Relaxed structures: R-3m PtCoO2(01-12) on Pm-3m YMg(100)

6 cells of PtCoO2(01-12) on 7 of YMg(100), with [2-1-10] along [011]; the film is strained by +1.9% and −4.5% in the plane and +1.1% along its normal. The learned potential PET-MAD placed the film on the substrate, for up to three pairs of terminations. DFT then relaxed up to 6 Å on each side of the interface, with the rest of the substrate held and the rest of the film rigid, and the same atoms of each slab alone.

The interface (30 Co, 28 Mg, 60 O, 30 Pt and 28 Y atoms), relaxed in r2SCAN+rVV10:
176
Lattice="3.8025 3.8025 0 -15.2098 11.4074 0 0 0 40.32" pbc="T T F"
Mg -1.902 1.901 7.349
Mg 1.901 1.901 7.349
Mg -5.704 5.703 7.349
Mg -1.902 5.703 7.349
Mg -9.507 9.506 7.349
Mg -5.704 9.506 7.349
Mg -9.507 13.308 7.349
Y -3.805 3.802 9.292
Y -0.002 3.802 9.292
Y 3.8 3.802 9.292
Y -7.607 7.605 9.292
Y -3.805 7.605 9.292
Y -11.41 11.407 9.292
Y -7.607 11.407 9.292
Mg -1.9 1.901 11.203
Mg 1.903 1.901 11.203
Mg -5.702 5.703 11.203
Mg -1.9 5.703 11.203
Mg -9.505 9.506 11.203
Mg -5.702 9.506 11.203
Mg -9.505 13.308 11.203
Y 0 0 13.077
Y -3.803 3.803 13.077
Y 0 3.803 13.077
Y -7.605 7.605 13.077
Y -3.803 7.605 13.077
Y -11.407 11.407 13.077
Y -7.605 11.407 13.077
Mg -1.901 1.901 14.978
Mg 1.901 1.901 14.978
Mg -5.704 5.704 14.978
Mg -1.901 5.704 14.978
Mg -9.506 9.506 14.978
Mg -5.704 9.506 14.978
Mg -9.506 13.309 14.978
Y -3.817 3.82 16.845
Y -0.055 3.859 16.84
Y -15.2 11.4 16.763
Y -11.401 11.402 16.825
Y -7.585 7.588 16.918
Y -3.81 7.614 16.938
Y -7.561 11.364 16.874
Mg 1.849 1.957 18.461
Mg -1.822 1.825 18.618
Mg -9.474 13.279 18.553
Mg -1.905 5.712 18.715
Mg -5.735 9.543 18.768
Mg -5.627 5.63 18.919
Mg -9.606 9.608 18.868
Y -11.265 15.075 20.507
Y -3.53 3.539 20.762
Y -7.723 7.732 20.811
Y -11.762 11.771 20.766
Y 0.299 3.511 20.917
Y -3.852 7.659 21.071
Y -8.092 11.899 21.074
O -13.565 11.648 22.222
O -11.637 13.576 22.223
O -2.823 4.727 22.398
O -0.912 6.637 22.401
O -9.146 7.253 22.368
O -7.242 9.159 22.366
Co 1.734 2.08 22.78
Co -0.202 0.214 22.9
Co -2.693 6.509 22.887
Co -9.053 9.065 22.938
Co -7.097 10.912 22.95
Pt -1.458 3.357 23.039
Co -4.634 4.647 22.981
Pt 0.458 5.271 23.039
Pt -12.2 10.283 23.037
Pt -10.272 12.212 23.038
Pt -7.781 5.892 23.059
Pt -5.881 7.793 23.059
O -0.027 1.962 23.505
O 1.853 3.841 23.505
O -4.47 6.416 23.556
O -2.6 8.284 23.557
O -10.816 8.906 23.566
O -8.894 10.829 23.565
O -4.228 4.24 24.902
O -2.32 6.135 24.949
O -8.663 8.675 24.892
O -13.092 13.104 24.856
O -11.187 15.001 24.901
O -6.754 10.569 24.971
Co 0.329 1.592 25.378
Co 2.222 3.486 25.378
Co -4.115 6.036 25.411
Co -2.222 7.931 25.411
Co -10.456 8.566 25.419
Co -8.554 10.467 25.418
Pt -11.745 11.757 25.446
Pt -2.868 2.88 25.456
Pt -0.969 4.783 25.471
Pt -7.307 7.319 25.458
Pt -5.404 9.219 25.483
Pt -9.843 13.658 25.468
O -1.484 1.496 25.946
O 0.421 3.394 25.944
O -5.927 5.941 25.956
O -4.02 7.834 25.963
O -10.363 10.376 25.955
O -8.458 12.272 25.965
O 0.659 1.257 27.238
O 2.559 3.157 27.238
O -3.78 5.691 27.253
O -1.876 7.596 27.253
O -10.114 8.23 27.255
O -8.217 10.127 27.255
Co -1.141 1.155 27.788
Co 0.76 3.056 27.788
Pt -2.411 4.322 27.788
Co -5.577 5.591 27.788
Pt -0.51 6.224 27.788
Pt -8.748 6.857 27.788
Co -3.676 7.492 27.788
Pt -6.847 8.759 27.788
Co -10.014 10.027 27.788
Pt -13.184 11.294 27.788
Co -8.113 11.929 27.788
Pt -11.283 13.195 27.788
O -1.034 2.948 28.329
O 0.867 4.849 28.329
O -5.471 7.384 28.329
O -3.569 9.286 28.329
O -11.808 9.919 28.329
O -9.907 11.821 28.329
O -0.791 0.805 29.606
O 1.11 2.706 29.606
O -5.227 5.241 29.606
O -3.326 7.142 29.606
O -9.663 9.677 29.606
O -7.762 11.578 29.606
Pt -3.853 3.864 30.11
Pt -1.952 5.765 30.11
Pt -8.29 8.3 30.11
Pt -6.388 10.201 30.11
Pt -12.726 12.736 30.11
Pt -10.825 14.637 30.11
Co -0.68 2.593 30.164
Co 1.222 4.494 30.164
Co -5.116 7.029 30.164
Co -3.215 8.93 30.164
Co -11.453 9.564 30.164
Co -9.552 11.465 30.164
O -2.476 2.487 30.678
O -0.575 4.388 30.678
O -6.912 6.923 30.678
O -5.011 8.824 30.678
O -11.348 11.359 30.678
O -9.447 13.26 30.678
O -0.342 2.259 32.021
O 1.559 4.16 32.021
O -4.778 6.695 32.021
O -2.877 8.596 32.021
O -11.116 9.23 32.021
O -9.214 11.131 32.021
Pt -3.381 5.296 32.447
Pt -1.48 7.197 32.447
Pt -9.719 7.831 32.447
Pt -7.817 9.732 32.447
Pt -14.155 12.267 32.447
Pt -12.254 14.168 32.447
Co -2.203 2.217 32.486
Co -0.302 4.118 32.486
Co -6.639 6.653 32.486
Co -4.738 8.555 32.486
Co -11.076 11.089 32.486
Co -9.174 12.991 32.486
O -2.045 3.96 33.005
O -0.144 5.861 33.005
O -8.383 6.495 33.005
O -6.481 8.396 33.005
O -12.819 10.931 33.005
O -10.918 12.832 33.005

The strained slab of R-3m PtCoO2(01-12) alone (30 Co, 60 O and 30 Pt atoms), relaxed in r2SCAN+rVV10:
120
Lattice="3.8025 3.8025 0 -15.2098 11.4074 0 0 0 24" pbc="T T F"
O -2.758 4.684 6.767
O -0.857 6.585 6.766
O -9.095 7.218 6.766
O -7.194 9.12 6.767
O -13.532 11.655 6.766
O -11.63 13.556 6.766
Co -0.058 0.082 7.291
Co 1.843 1.983 7.291
Pt -1.418 3.343 7.318
Co -4.494 4.518 7.291
Pt 0.483 5.245 7.318
Pt -7.756 5.878 7.318
Co -2.593 6.42 7.291
Pt -5.854 7.78 7.318
Co -8.93 8.955 7.291
Pt -12.192 10.315 7.318
Co -7.029 10.856 7.291
Pt -10.291 12.216 7.318
O -0.014 1.94 7.768
O 1.887 3.841 7.768
O -4.451 6.376 7.768
O -2.549 8.277 7.768
O -10.788 8.911 7.768
O -8.887 10.812 7.768
O -4.224 4.248 9.11
O -2.323 6.149 9.11
O -8.66 8.684 9.11
O -6.759 10.585 9.11
O -13.097 13.12 9.11
O -11.195 15.022 9.11
Co 0.31 1.615 9.612
Pt -2.858 2.881 9.65
Co 2.211 3.516 9.612
Pt -0.957 4.782 9.65
Co -4.126 6.051 9.612
Pt -7.294 7.317 9.65
Co -2.225 7.952 9.612
Co -10.464 8.586 9.612
Pt -5.393 9.219 9.65
Co -8.562 10.488 9.612
Pt -11.73 11.754 9.65
Pt -9.829 13.655 9.65
O -1.489 1.513 10.167
O 0.412 3.414 10.167
O -5.925 5.949 10.167
O -4.024 7.851 10.167
O -10.361 10.386 10.167
O -8.46 12.287 10.167
O 0.655 1.27 11.463
O 2.557 3.171 11.463
O -3.781 5.706 11.463
O -1.88 7.607 11.463
O -10.118 8.241 11.463
O -8.217 10.142 11.463
Co -1.143 1.167 12.001
Co 0.758 3.069 12.001
Pt -2.412 4.335 12.001
Co -5.579 5.604 12.001
Pt -0.511 6.236 12.001
Pt -8.75 6.87 12.001
Co -3.678 7.505 12.001
Pt -6.849 8.771 12.001
Co -10.015 10.04 12.001
Pt -13.186 11.306 12.001
Co -8.114 11.941 12.001
Pt -11.285 13.207 12.001
O -1.036 2.961 12.542
O 0.865 4.862 12.542
O -5.472 7.397 12.542
O -3.571 9.298 12.542
O -11.81 9.932 12.542
O -9.908 11.833 12.542
O -0.792 0.817 13.819
O 1.109 2.718 13.819
O -5.229 5.253 13.819
O -3.327 7.155 13.819
O -9.665 9.69 13.819
O -7.764 11.591 13.819
Pt -3.855 3.876 14.322
Pt -1.954 5.777 14.322
Pt -8.291 8.312 14.322
Pt -6.39 10.213 14.322
Pt -12.727 12.748 14.322
Pt -10.826 14.65 14.322
Co -0.681 2.605 14.377
Co 1.22 4.506 14.377
Co -5.117 7.041 14.377
Co -3.216 8.943 14.377
Co -11.455 9.576 14.377
Co -9.554 11.477 14.377
O -2.478 2.499 14.891
O -0.576 4.4 14.891
O -6.914 6.935 14.891
O -5.012 8.836 14.891
O -11.35 11.371 14.891
O -9.449 13.273 14.891
O -0.344 2.271 16.233
O 1.558 4.172 16.233
O -4.78 6.707 16.233
O -2.879 8.608 16.233
O -11.117 9.242 16.233
O -9.216 11.143 16.233
Co -2.205 2.229 16.699
Co -0.304 4.131 16.699
Pt -3.383 5.309 16.659
Co -6.641 6.666 16.699
Pt -1.481 7.21 16.659
Pt -9.72 7.843 16.659
Co -4.74 8.567 16.699
Pt -7.819 9.745 16.659
Co -11.077 11.102 16.699
Pt -14.156 12.28 16.659
Co -9.176 13.003 16.699
Pt -12.255 14.181 16.659
O -2.047 3.972 17.218
O -0.146 5.873 17.218
O -8.384 6.507 17.218
O -6.483 8.408 17.218
O -12.82 10.943 17.218
O -10.919 12.844 17.218

The interface (30 Co, 28 Mg, 60 O, 30 Pt and 28 Y atoms), relaxed in r2SCAN+rVV10:
176
Lattice="3.8025 3.8025 0 -15.2098 11.4074 0 0 0 38.4" pbc="T T F"
Y -0.003 0.002 6.763
Y -3.805 3.805 6.763
Y -0.003 3.804 6.763
Y -7.608 7.607 6.763
Y -3.805 7.607 6.763
Y -11.41 11.409 6.763
Y -7.608 11.409 6.763
Mg -1.902 1.904 8.59
Mg 1.901 1.904 8.59
Mg -5.704 5.707 8.59
Mg -1.902 5.707 8.59
Mg -9.507 9.509 8.59
Mg -5.704 9.509 8.59
Mg -9.507 13.312 8.59
Y -0.004 0.003 10.487
Y -3.807 3.805 10.487
Y -0.004 3.805 10.487
Y -7.609 7.607 10.487
Y -3.806 7.607 10.487
Y -11.412 11.41 10.487
Y -7.609 11.41 10.487
Mg -1.901 1.901 12.379
Mg 1.901 1.901 12.379
Mg -5.704 5.704 12.379
Mg -1.901 5.704 12.379
Mg -9.506 9.506 12.379
Mg -5.704 9.506 12.379
Mg -9.506 13.309 12.379
Y 0 0 14.281
Y -3.803 3.803 14.281
Y 0 3.803 14.281
Y -7.605 7.605 14.281
Y -3.803 7.605 14.281
Y -11.407 11.407 14.281
Y -7.605 11.407 14.281
Mg -1.895 1.895 15.838
Mg -1.902 5.705 15.853
Mg -13.204 13.206 16.228
Mg -5.852 5.851 16.337
Mg -5.582 9.385 16.509
Mg -9.515 9.525 16.486
Mg -9.591 13.394 16.59
Y -0.028 3.832 17.44
Y -3.76 3.761 17.596
Y -3.465 7.266 18.036
Y -0.347 0.348 18.169
Y -7.518 11.335 18.287
Y -7.651 7.66 19.204
Y -12.072 12.079 19.284
Mg -1.427 5.238 19.718
Mg -5.317 5.315 19.939
Mg -5.136 8.947 19.924
Mg -9.795 9.805 19.933
Mg -9.462 13.273 19.9
Mg -2.384 2.393 19.973
Mg 1.016 2.792 20.123
O -8.518 6.67 21.105
O -6.662 8.526 21.105
O -12.947 11.071 21.123
O -11.062 12.957 21.122
O -2.176 4.102 21.247
O -0.289 5.989 21.245
Co -8.455 8.462 21.738
Co -6.57 10.38 21.688
Co -10.987 14.8 21.698
Co -3.994 4.004 21.782
Co -12.857 12.867 21.767
Co -2.137 5.95 21.864
Pt -5.267 7.166 21.869
Pt -3.356 9.079 21.871
Pt -11.581 9.696 21.883
Pt -9.687 11.59 21.883
Pt -0.807 2.728 21.986
Pt 1.085 4.618 21.984
O 0.589 1.322 22.404
O 2.491 3.223 22.404
O -3.891 5.784 22.423
O -1.972 7.704 22.424
O -10.205 8.307 22.385
O -8.299 10.213 22.385
O -3.611 3.621 23.748
O -8.041 8.049 23.722
O -6.141 9.953 23.684
O -10.569 14.381 23.701
O -1.711 5.522 23.762
O -12.467 12.476 23.758
Co 0.946 0.961 24.238
Co 2.852 2.866 24.237
Co -9.834 7.938 24.226
Co -7.929 9.843 24.226
Pt -2.253 2.263 24.32
Pt -0.35 4.162 24.314
Co -3.511 5.417 24.256
Pt -6.692 6.701 24.286
Co -1.603 7.323 24.256
Pt -4.79 8.602 24.272
Pt -11.115 11.124 24.296
Pt -9.216 13.028 24.279
O -0.865 0.874 24.794
O 1.039 2.774 24.796
O -5.31 5.319 24.8
O -3.409 7.222 24.798
O -9.732 9.741 24.789
O -7.835 11.646 24.788
O -3.157 5.068 26.089
O -1.256 6.969 26.09
O -9.493 7.6 26.078
O -7.59 9.503 26.078
O -13.93 12.037 26.086
O -12.027 13.94 26.086
Co -0.519 0.529 26.624
Co 1.383 2.431 26.624
Pt -1.788 3.697 26.624
Co -4.955 4.965 26.624
Pt 0.113 5.598 26.624
Pt -8.126 6.232 26.624
Co -3.054 6.867 26.624
Pt -6.224 8.133 26.624
Co -9.391 9.402 26.624
Pt -12.562 10.668 26.624
Co -7.49 11.303 26.624
Pt -10.661 12.569 26.624
O -0.412 2.322 27.165
O 1.489 4.224 27.165
O -4.848 6.759 27.165
O -2.947 8.66 27.165
O -11.185 9.294 27.165
O -9.284 11.195 27.165
O -0.168 0.179 28.442
O 1.733 2.08 28.442
O -4.604 4.615 28.442
O -2.703 6.517 28.442
O -9.041 9.052 28.442
O -7.139 10.953 28.442
Pt -3.231 3.238 28.945
Pt -1.329 5.139 28.945
Pt -7.667 7.674 28.945
Pt -5.766 9.575 28.945
Pt -12.103 12.11 28.945
Pt -10.202 14.012 28.945
Co -0.057 1.967 29
Co 1.844 3.868 29
Co -4.493 6.403 29
Co -2.592 8.305 29
Co -10.831 8.938 29
Co -8.929 10.839 29
O -1.853 1.861 29.514
O 0.048 3.762 29.514
O -6.29 6.297 29.514
O -4.388 8.198 29.514
O -10.726 10.733 29.514
O -8.825 12.635 29.514
O 0.281 1.633 30.856
O 2.182 3.534 30.856
O -4.156 6.069 30.856
O -2.254 7.971 30.856
O -10.493 8.604 30.856
O -8.592 10.505 30.856
Co -1.581 1.591 31.322
Co 0.321 3.493 31.322
Pt -2.758 4.67 31.282
Co -6.017 6.028 31.322
Pt -0.857 6.572 31.282
Pt -9.096 7.205 31.282
Co -4.115 7.929 31.322
Pt -7.195 9.107 31.282
Co -10.453 10.464 31.322
Pt -13.532 11.642 31.282
Co -8.552 12.365 31.322
Pt -11.631 13.543 31.282
O -1.423 3.334 31.841
O 0.479 5.235 31.841
O -7.76 5.869 31.841
O -5.859 7.77 31.841
O -12.196 10.305 31.841
O -10.295 12.206 31.841
